Relaxed structures from a DFT study of an adatom of Na on free-standing monolayer h-BN

They can include metastable forms and reference structures, such as a clean host or a free molecule. Learned potentials proposed many of the starting structures, and made any amorphous part.

A slab (B81N81Na, net moment 1 μB), relaxed in HSE06:
163
Lattice="22.4557 0 0 -11.2278 19.4472 0 0 0 16" pbc="T T F"
B 0.001 0.001 5.844
B 2.496 0.001 5.838
B 4.991 0.001 5.829
B 7.486 0.001 5.822
B 9.981 0.001 5.819
B 12.476 0.001 5.823
B 14.971 0.001 5.831
B 17.466 0.001 5.84
B 19.961 0.001 5.845
N 0 1.441 5.846
N 2.496 1.441 5.84
N 4.991 1.441 5.83
N 7.486 1.441 5.822
N 9.981 1.441 5.82
N 12.476 1.441 5.824
N 14.971 1.441 5.833
N 17.466 1.441 5.842
N 19.961 1.441 5.847
B -1.247 2.162 5.847
B 1.248 2.162 5.843
B 3.743 2.162 5.834
B 6.238 2.162 5.826
B 8.733 2.162 5.82
B 11.228 2.162 5.821
B 13.723 2.162 5.828
B 16.218 2.162 5.837
B 18.713 2.162 5.844
N -1.247 3.602 5.845
N 1.248 3.602 5.841
N 3.743 3.602 5.833
N 6.238 3.602 5.824
N 8.733 3.602 5.819
N 11.228 3.602 5.82
N 13.723 3.602 5.826
N 16.218 3.602 5.835
N 18.713 3.602 5.842
B -2.495 4.322 5.842
B 0 4.322 5.841
B 2.496 4.322 5.835
B 4.991 4.322 5.827
B 7.486 4.322 5.82
B 9.981 4.322 5.818
B 12.476 4.322 5.822
B 14.971 4.322 5.829
B 17.466 4.322 5.837
N -2.495 5.763 5.837
N 0 5.763 5.836
N 2.496 5.763 5.831
N 4.991 5.763 5.823
N 7.486 5.763 5.817
N 9.981 5.763 5.816
N 12.476 5.763 5.819
N 14.971 5.763 5.826
N 17.466 5.763 5.833
B -3.742 6.483 5.832
B -1.247 6.483 5.834
B 1.248 6.483 5.831
B 3.743 6.483 5.825
B 6.238 6.483 5.819
B 8.733 6.483 5.815
B 11.228 6.483 5.816
B 13.723 6.483 5.82
B 16.218 6.483 5.827
N -3.742 7.924 5.826
N -1.247 7.924 5.827
N 1.248 7.924 5.825
N 3.743 7.924 5.82
N 6.238 7.924 5.816
N 8.733 7.924 5.813
N 11.228 7.924 5.813
N 13.723 7.924 5.817
N 16.218 7.924 5.822
B -4.99 8.644 5.822
B -2.495 8.644 5.824
B 0 8.644 5.823
B 2.496 8.644 5.82
B 4.991 8.644 5.817
B 7.486 8.644 5.813
B 9.981 8.644 5.813
B 12.476 8.644 5.814
B 14.971 8.644 5.818
N -4.99 10.084 5.817
N -2.495 10.084 5.818
N 0 10.084 5.818
N 2.496 10.084 5.816
N 4.991 10.084 5.815
N 7.486 10.084 5.813
N 9.981 10.084 5.813
N 12.476 10.084 5.814
N 14.971 10.084 5.816
B -6.237 10.805 5.816
B -3.742 10.805 5.816
B -1.247 10.805 5.816
B 1.248 10.805 5.816
B 3.743 10.805 5.815
B 6.238 10.805 5.814
B 8.733 10.805 5.814
B 11.228 10.805 5.814
B 13.723 10.805 5.815
N -6.237 12.245 5.815
N -3.742 12.245 5.813
N -1.247 12.245 5.813
N 1.248 12.245 5.813
N 3.743 12.245 5.815
N 6.238 12.245 5.816
N 8.733 12.245 5.817
N 11.228 12.245 5.817
N 13.723 12.245 5.816
B -7.485 12.966 5.817
B -4.99 12.966 5.814
B -2.495 12.966 5.813
B 0 12.966 5.813
B 2.496 12.966 5.814
B 4.991 12.966 5.817
B 7.486 12.965 5.819
B 9.981 12.965 5.82
B 12.476 12.965 5.819
N -7.485 14.406 5.82
N -4.99 14.406 5.815
N -2.495 14.406 5.813
N 0 14.406 5.813
N 2.496 14.406 5.816
N 4.991 14.406 5.821
N 7.486 14.406 5.825
N 9.981 14.406 5.826
N 12.476 14.406 5.824
B -8.732 15.126 5.825
B -6.237 15.126 5.819
B -3.742 15.126 5.815
B -1.247 15.126 5.813
B 1.248 15.126 5.815
B 3.743 15.126 5.82
B 6.238 15.126 5.826
B 8.733 15.126 5.829
B 11.228 15.126 5.829
N -8.732 16.567 5.83
N -6.237 16.567 5.823
N -3.742 16.567 5.817
N -1.247 16.567 5.815
N 1.248 16.567 5.818
N 3.743 16.567 5.824
N 6.238 16.567 5.832
N 8.733 16.567 5.836
N 11.228 16.567 5.835
B -9.98 17.287 5.836
B -7.485 17.287 5.829
B -4.99 17.287 5.821
B -2.495 17.287 5.817
B 0 17.287 5.817
B 2.495 17.287 5.823
B 4.991 17.287 5.831
B 7.485 17.287 5.837
B 9.981 17.287 5.839
N -9.98 18.728 5.841
N -7.485 18.728 5.833
N -4.99 18.728 5.824
N -2.495 18.728 5.819
N 0 18.728 5.82
N 2.495 18.728 5.826
N 4.991 18.728 5.835
N 7.486 18.728 5.842
N 9.981 18.728 5.844
Na 9.966 18.542 10.187

A slab (B81N81Na, charge +1), relaxed in rev-vdW-DF2:
163
Lattice="22.5838 0 0 -11.2919 19.5581 0 0 0 16" pbc="T T F"
B 2.52 0.001 0.039
B 5.025 0.001 0.021
B 7.531 0.001 0.014
B 10.037 0.001 0.011
B 12.544 0.001 0.008
B 15.05 0.001 0.011
B 17.554 0.001 0.031
N 5.02 1.45 0.024
N 7.528 1.45 0.014
N 10.037 1.449 0.01
N 12.546 1.45 0.007
N 15.055 1.45 0.013
N 17.564 1.45 0.049
B 3.774 2.178 0.036
B 6.278 2.176 0.017
B 8.784 2.175 0.01
B 11.29 2.175 0.007
B 13.796 2.176 0.007
B 16.301 2.178 0.025
N -1.255 3.623 0.047
N 3.766 3.623 0.034
N 6.274 3.623 0.018
N 8.783 3.622 0.011
N 11.292 3.622 0.007
N 13.8 3.623 0.008
N 16.309 3.623 0.023
B 5.025 4.35 0.022
B 7.531 4.348 0.013
B 10.037 4.348 0.008
B 12.544 4.348 0.005
B 15.05 4.35 0.011
B -2.515 4.355 0.034
B 0.006 4.355 0.038
B 2.518 4.352 0.036
B 17.557 4.352 0.026
N -2.51 5.794 0.021
N 0.001 5.794 0.025
N 2.511 5.795 0.025
N 5.02 5.795 0.019
N 7.529 5.795 0.013
N 10.037 5.795 0.008
N 12.546 5.795 0.006
N 15.055 5.795 0.008
N 17.564 5.795 0.016
B -3.768 6.524 0.015
B -1.255 6.524 0.017
B 1.259 6.524 0.021
B 3.769 6.522 0.019
B 6.277 6.521 0.014
B 8.784 6.52 0.01
B 11.291 6.52 0.006
B 13.798 6.521 0.005
B 16.306 6.522 0.009
N -3.765 7.967 0.012
N -1.255 7.967 0.015
N 1.256 7.967 0.018
N 3.765 7.968 0.017
N 6.274 7.968 0.014
N 8.783 7.968 0.011
N 11.292 7.968 0.007
N 13.8 7.968 0.006
N 16.31 7.968 0.008
B -5.021 8.694 0.01
B -2.51 8.694 0.013
B 0.001 8.694 0.016
B 2.512 8.694 0.017
B 5.021 8.693 0.014
B 7.529 8.692 0.011
B 10.037 8.691 0.009
B 12.545 8.692 0.006
B 15.054 8.693 0.007
N -5.019 10.141 0.013
N -2.51 10.14 0.017
N 0 10.14 0.019
N 2.51 10.141 0.018
N 5.019 10.141 0.014
N 7.528 10.14 0.012
N 10.037 10.14 0.01
N 12.546 10.14 0.008
N 15.055 10.141 0.009
B -6.274 10.865 0.011
B -3.765 10.866 0.015
B -1.255 10.866 0.018
B 1.255 10.866 0.018
B 3.765 10.865 0.015
B 6.274 10.863 0.012
B 8.783 10.862 0.011
B 11.292 10.862 0.01
B 13.801 10.863 0.009
N -6.274 12.314 0.014
N -3.764 12.314 0.019
N -1.255 12.314 0.022
N 1.255 12.314 0.02
N 3.765 12.314 0.016
N 6.274 12.313 0.013
N 8.783 12.313 0.014
N 11.292 12.313 0.014
N 13.801 12.313 0.012
B -7.528 13.036 0.013
B -5.019 13.038 0.016
B -2.509 13.039 0.02
B 0 13.039 0.021
B 2.509 13.038 0.017
B 5.018 13.036 0.013
B 7.528 13.033 0.014
B 10.037 13.032 0.017
B 12.547 13.033 0.014
N -7.529 14.487 0.016
N -5.019 14.488 0.017
N -2.51 14.488 0.021
N 0 14.488 0.021
N 2.51 14.488 0.016
N 5.02 14.487 0.013
N 7.529 14.486 0.019
N 10.037 14.485 0.029
N 12.546 14.486 0.021
B -8.781 15.206 0.019
B -6.272 15.21 0.015
B -3.763 15.211 0.018
B -1.255 15.212 0.02
B 1.254 15.211 0.016
B 3.763 15.21 0.012
B 6.272 15.206 0.015
B 8.782 15.201 0.031
B 11.293 15.201 0.032
N -8.783 16.66 0.025
N -6.274 16.661 0.016
N -3.765 16.661 0.018
N -1.255 16.661 0.018
N 1.255 16.661 0.014
N 3.765 16.661 0.01
N 6.274 16.66 0.019
B -10.032 17.375 0.038
B -7.524 17.383 0.019
B -5.016 17.385 0.016
B -2.509 17.385 0.016
B -0.001 17.385 0.014
B 2.507 17.385 0.01
B 5.015 17.383 0.012
B 7.523 17.375 0.033
N -10.036 18.833 0.049
N -7.528 18.835 0.026
N -5.019 18.835 0.017
N -2.509 18.834 0.015
N 0 18.834 0.012
N 2.509 18.835 0.009
N 5.019 18.835 0.017
N 7.527 18.833 0.043
N -0.001 1.448 0.142
N 2.51 1.45 0.059
N 20.076 1.448 0.138
B -1.255 2.189 0.065
B 1.27 2.182 0.08
B 18.804 2.182 0.072
N 1.256 3.622 0.058
N 18.818 3.622 0.051
N 8.783 16.659 0.053
N 11.291 16.659 0.056
B 10.037 17.367 0.076
N 10.037 18.835 0.14
B -11.278 19.55 0.066
B 8.768 19.55 0.063
Na 21.326 0.723 2.381

A slab (B81N81Na, net moment 1 μB), relaxed in rev-vdW-DF2:
163
Lattice="22.5838 0 0 -11.2919 19.5581 0 0 0 16" pbc="T T F"
B 0.002 0.001 6.198
B 2.51 0 6.211
B 5.019 0 6.218
B 7.528 0 6.219
B 10.037 0 6.22
B 12.546 0 6.219
B 15.056 0 6.218
B 17.564 0 6.211
B 20.073 0.001 6.198
N 0 1.449 6.203
N 2.51 1.449 6.213
N 5.019 1.449 6.218
N 7.528 1.449 6.219
N 10.037 1.449 6.219
N 12.546 1.449 6.219
N 15.056 1.449 6.218
N 17.565 1.449 6.213
N 20.074 1.449 6.203
B -1.255 2.174 6.207
B 1.255 2.174 6.211
B 3.764 2.173 6.217
B 6.273 2.173 6.219
B 8.783 2.173 6.22
B 11.292 2.173 6.22
B 13.801 2.173 6.219
B 16.31 2.173 6.217
B 18.819 2.174 6.211
N -1.255 3.622 6.213
N 1.255 3.622 6.215
N 3.764 3.622 6.218
N 6.273 3.622 6.219
N 8.783 3.622 6.219
N 11.292 3.622 6.219
N 13.801 3.622 6.219
N 16.31 3.622 6.218
N 18.82 3.622 6.216
B -2.509 4.346 6.216
B 0 4.346 6.216
B 2.51 4.346 6.218
B 5.019 4.346 6.219
B 7.528 4.346 6.219
B 10.037 4.346 6.22
B 12.546 4.346 6.219
B 15.056 4.346 6.219
B 17.565 4.346 6.218
N -2.509 5.795 6.218
N 0 5.795 6.218
N 2.509 5.795 6.219
N 5.019 5.795 6.219
N 7.528 5.795 6.219
N 10.037 5.795 6.22
N 12.546 5.795 6.22
N 15.056 5.795 6.219
N 17.565 5.795 6.219
B -3.764 6.519 6.219
B -1.255 6.519 6.219
B 1.255 6.519 6.219
B 3.764 6.519 6.219
B 6.273 6.519 6.22
B 8.783 6.519 6.22
B 11.292 6.519 6.22
B 13.801 6.519 6.22
B 16.31 6.519 6.219
N -3.764 7.968 6.219
N -1.255 7.968 6.219
N 1.255 7.968 6.219
N 3.764 7.968 6.219
N 6.273 7.968 6.219
N 8.783 7.968 6.219
N 11.292 7.968 6.219
N 13.801 7.968 6.219
N 16.31 7.968 6.219
B -5.019 8.693 6.22
B -2.509 8.693 6.219
B 0 8.693 6.219
B 2.509 8.693 6.22
B 5.019 8.693 6.22
B 7.528 8.692 6.219
B 10.037 8.692 6.219
B 12.546 8.692 6.22
B 15.056 8.693 6.22
N -5.019 10.141 6.22
N -2.509 10.141 6.22
N 0 10.141 6.22
N 2.509 10.141 6.22
N 5.019 10.141 6.219
N 7.528 10.141 6.219
N 10.037 10.141 6.219
N 12.547 10.141 6.219
N 15.056 10.141 6.219
B -6.273 10.866 6.22
B -3.764 10.866 6.22
B -1.255 10.866 6.22
B 1.255 10.866 6.22
B 3.764 10.866 6.219
B 6.273 10.866 6.219
B 8.783 10.865 6.219
B 11.292 10.865 6.219
B 13.801 10.866 6.219
N -6.273 12.314 6.219
N -3.764 12.314 6.22
N -1.255 12.314 6.22
N 1.255 12.314 6.22
N 3.764 12.314 6.219
N 6.273 12.314 6.218
N 8.783 12.314 6.218
N 11.292 12.314 6.218
N 13.801 12.314 6.219
B -7.528 13.039 6.219
B -5.019 13.039 6.219
B -2.509 13.039 6.22
B 0 13.039 6.22
B 2.509 13.039 6.219
B 5.019 13.039 6.219
B 7.528 13.039 6.217
B 10.037 13.038 6.216
B 12.547 13.038 6.218
N -7.528 14.488 6.218
N -5.019 14.488 6.219
N -2.509 14.488 6.22
N 0 14.488 6.22
N 2.509 14.488 6.219
N 5.019 14.488 6.217
N 7.528 14.487 6.214
N 10.037 14.487 6.212
N 12.546 14.487 6.215
B -8.783 15.212 6.215
B -6.273 15.212 6.219
B -3.764 15.212 6.219
B -1.255 15.212 6.22
B 1.255 15.212 6.219
B 3.764 15.212 6.218
B 6.273 15.212 6.214
B 8.782 15.211 6.209
B 11.292 15.211 6.21
N -8.783 16.661 6.212
N -6.273 16.661 6.218
N -3.764 16.661 6.219
N -1.255 16.661 6.22
N 1.255 16.661 6.219
N 3.764 16.661 6.218
N 6.273 16.661 6.211
N 8.783 16.661 6.201
N 11.292 16.661 6.202
B -10.037 17.385 6.206
B -7.528 17.385 6.215
B -5.019 17.385 6.219
B -2.509 17.385 6.22
B 0 17.385 6.22
B 2.509 17.385 6.219
B 5.018 17.385 6.215
B 7.527 17.385 6.205
B 10.037 17.383 6.197
N -10.037 18.834 6.203
N -7.528 18.834 6.215
N -5.019 18.834 6.219
N -2.509 18.834 6.219
N 0 18.834 6.219
N 2.509 18.834 6.219
N 5.019 18.834 6.215
N 7.528 18.834 6.202
N 10.037 18.834 6.196
Na 10.096 18.769 9.804
